Relaxed structures: I-42d SiO2(001) on R3m InSe(0001)

3 cells of SiO2(001) on 5 of InSe(0001), with [1-10] along [10-10]; the film is strained by +0.8% and −3.0% in the plane and +0.7% along its normal. The learned potential PET-MAD placed the film on the substrate, for up to three pairs of terminations. DFT then relaxed up to 6 Å on each side of the interface, with the rest of the substrate held and the rest of the film rigid, and the same atoms of each slab alone.

The strained slab of I-42d SiO2(001) alone (60 O and 30 Si atoms), relaxed in r2SCAN+rVV10:
90
Lattice="0 6.9663 0 -10.055 -3.4832 0 0 0 32" pbc="T T F"
O -4.372 0.072 6.996
O -1.867 6.134 7.765
Si -3.308 0.086 8.078
O -8.889 -1.549 8.171
Si -0.974 5.112 8.505
Si -7.56 -2.076 8.669
O -2.799 1.561 8.657
O -1.16 3.569 8.678
O -6.295 -1.226 9.092
O -9.715 2.198 9.125
O -7.323 3.33 9.066
O -3.654 -0.736 9.507
Si -1.924 2.442 9.635
Si -8.414 2.593 10.01
Si -5.087 -1.005 10.147
O -1.039 1.411 10.522
O -7.909 1.228 10.676
O -2.606 3.489 10.679
O -5.486 0.257 11.084
O -8.847 3.692 11.112
O -4.98 4.614 11.05
Si -0.167 0.81 11.731
Si -6.841 0.741 11.79
Si -3.623 4.103 11.765
O -7.431 -0.499 12.641
O -3.064 5.357 12.627
O -0.806 6.552 12.576
O -9.893 -1.448 12.723
O -6.537 2.024 12.718
O -3.983 2.882 12.746
Si -8.626 -0.997 13.602
Si -5.274 2.486 13.602
Si -1.922 5.97 13.602
O -8.176 -2.251 14.511
O -9.076 0.257 14.511
O -2.372 0.257 14.511
O -4.824 1.233 14.511
O -5.724 3.74 14.511
O -1.472 4.716 14.511
Si -3.598 0.745 15.438
Si -6.95 4.228 15.438
Si -0.246 4.228 15.438
O -6.501 -1.484 16.348
O -4.048 -0.51 16.346
O -9.852 1.999 16.348
O -3.149 1.999 16.348
O -7.399 2.973 16.346
O -0.696 2.973 16.346
Si -5.274 -0.997 17.274
Si -8.626 2.486 17.274
Si -1.922 2.486 17.274
O -5.724 0.257 18.184
O -8.176 1.233 18.183
O -1.472 1.233 18.183
O -9.076 3.74 18.184
O -2.372 3.74 18.184
O -4.824 4.716 18.183
Si -6.95 0.745 19.111
Si -0.246 0.745 19.111
Si -3.598 4.228 19.111
O -9.799 -1.505 20.02
O -6.447 1.978 20.02
O -3.096 5.461 20.02
O -7.406 -0.443 20.085
O -4.054 3.04 20.085
O -0.703 6.523 20.085
Si -8.526 -1.192 20.957
Si -5.175 2.291 20.957
Si -1.823 5.774 20.957
O -7.864 -2.542 21.521
O -4.512 0.941 21.521
O -1.16 4.424 21.521
O -9.02 -0.303 22.213
O -2.316 -0.303 22.213
O -5.668 3.18 22.213
Si -3.715 0.278 22.759
Si -7.067 3.761 22.759
Si -0.364 3.761 22.759
O -4.662 -0.892 23.354
O -8.014 2.591 23.354
O -1.311 2.591 23.354
O -6.812 -2.14 23.941
O -3.46 1.343 23.941
O -0.108 4.826 23.941
Si -5.98 -0.821 24.281
Si -9.332 2.662 24.281
Si -2.629 2.662 24.281
O -9.789 -3.144 25.134
O -6.438 0.339 25.134
O -3.086 3.822 25.134
